Relaxed crystal structures

MgF2 (Pnma), relaxed in r2SCAN+rVV10:
{"group": "Pbnm", "cell": {"a": 4.674, "b": 9.524, "c": 3.047}, "sites": [["Mg", "4c", -0.0851, 0.8669, 0.25], ["F", "4c", 0.9086, 0.2378, 0.25], ["F", "4c", 0.2194, 0.0167, 0.25]]}

MgF2 (I41/amd), relaxed in PBEsol:
{"group": "I4_1/amd", "origin": 1, "cell": {"a": 3.89, "c": 9.657}, "sites": [["Mg", "4a", 0, 0, 0], ["F", "8e", 0, 0, 0.2096]]}

MgF2 (Pnma), relaxed in r2SCAN+rVV10:
{"group": "Pbnm", "cell": {"a": 4.539, "b": 19.292, "c": 3.066}, "sites": [["Mg", "4c", 0.88, 0.937, 0.25], ["Mg", "4c", 0.3375, 0.1912, 0.25], ["F", "4c", 0.2274, 0.0015, 0.25], ["F", "4c", 1.004, 0.1231, 0.25], ["F", "4c", 0.5444, 0.8689, 0.25], ["F", "4c", 0.8297, 0.7547, 0.25]]}

MgF2 (P2/m), relaxed in r2SCAN+rVV10:
{"group": "P2/m", "cell": {"a": 4.518, "b": 3.068, "c": 19.376, "beta": 95.18}, "sites": [["Mg", "1a", 0, 0, 0], ["Mg", "2n", 0.8087, 0.5, 0.1264], ["Mg", "2m", 0.6174, 0, 0.2526], ["Mg", "2n", 0.4542, 0.5, 0.3812], ["Mg", "1c", 0, 0, 0.5], ["F", "2m", 0.6784, 0, 0.0649], ["F", "2n", 0.1302, 0.5, 0.0615], ["F", "2n", 0.4856, 0.5, 0.1911], ["F", "2m", 0.9393, 0, 0.1879], ["F", "2m", 0.3083, 0, 0.3214], ["F", "2n", 0.759, 0.5, 0.3123], ["F", "2m", 0.6484, 0, 0.4335], ["F", "2n", 0.1548, 0.5, 0.4477]]}

MgF2 (Pnma), relaxed in r2SCAN+rVV10:
{"group": "Pbnm", "cell": {"a": 4.492, "b": 29.082, "c": 3.073}, "sites": [["Mg", "4c", 0.12, 0.042, 0.75], ["Mg", "4c", 0.3623, 0.1257, 0.25], ["Mg", "4c", 0.583, 0.2107, 0.75], ["F", "4c", 0.2273, 0.0013, 0.25], ["F", "4c", 0.4698, 0.0849, 0.75], ["F", "4c", 0.0132, 0.0828, 0.25], ["F", "4c", 0.7016, 0.1709, 0.25], ["F", "4c", 0.2463, 0.1656, 0.75], ["F", "4c", 0.4162, 0.2467, 0.25]]}

MgF2 (P2/m), relaxed in r2SCAN+rVV10:
{"group": "P2/m", "cell": {"a": 4.48, "b": 3.074, "c": 29.135, "beta": 93.26}, "sites": [["Mg", "1a", 0, 0, 0], ["Mg", "2n", 0.7877, 0.5, 0.0839], ["Mg", "2m", 0.5755, 0, 0.1677], ["Mg", "2n", 0.3647, 0.5, 0.2516], ["Mg", "2m", 0.1539, 0, 0.3354], ["Mg", "2n", 0.971, 0.5, 0.4207], ["Mg", "1g", 0.5, 0, 0.5], ["F", "2m", 0.6664, 0, 0.043], ["F", "2n", 0.1213, 0.5, 0.0408], ["F", "2n", 0.4541, 0.5, 0.1269], ["F", "2m", 0.9091, 0, 0.1247], ["F", "2m", 0.2426, 0, 0.2109], ["F", "2n", 0.6974, 0.5, 0.2085], ["F", "2n", 0.0303, 0.5, 0.2947], ["F", "2m", 0.4872, 0, 0.2924], ["F", "2m", 0.8329, 0, 0.3811], ["F", "2n", 0.2876, 0.5, 0.375], ["F", "2m", 0.1577, 0, 0.4555], ["F", "2n", 0.6624, 0.5, 0.4653]]}

MgF2 (P2/m), relaxed in PBEsol:
{"group": "P2/m", "cell": {"a": 4.757, "b": 3.084, "c": 29.614, "beta": 92.77}, "sites": [["Mg", "1a", 0, 0, 0], ["Mg", "2n", 0.8114, 0.5, 0.0838], ["Mg", "2m", 0.6249, 0, 0.1677], ["Mg", "2n", 0.4476, 0.5, 0.252], ["Mg", "2m", 0.2976, 0, 0.338], ["Mg", "2n", 0.8194, 0.5, 0.4131], ["Mg", "1c", 0, 0, 0.5], ["F", "2m", 0.6901, 0, 0.0439], ["F", "2n", 0.1211, 0.5, 0.0398], ["F", "2n", 0.5022, 0.5, 0.1279], ["F", "2m", 0.9333, 0, 0.1235], ["F", "2m", 0.3193, 0, 0.2126], ["F", "2n", 0.7507, 0.5, 0.2071], ["F", "2n", 0.1584, 0.5, 0.2998], ["F", "2m", 0.5842, 0, 0.2902], ["F", "2n", 0.4831, 0.5, 0.3718], ["F", "2m", 0.9867, 0, 0.3794], ["F", "2m", 0.6952, 0, 0.4504], ["F", "2n", 0.1258, 0.5, 0.4627]]}
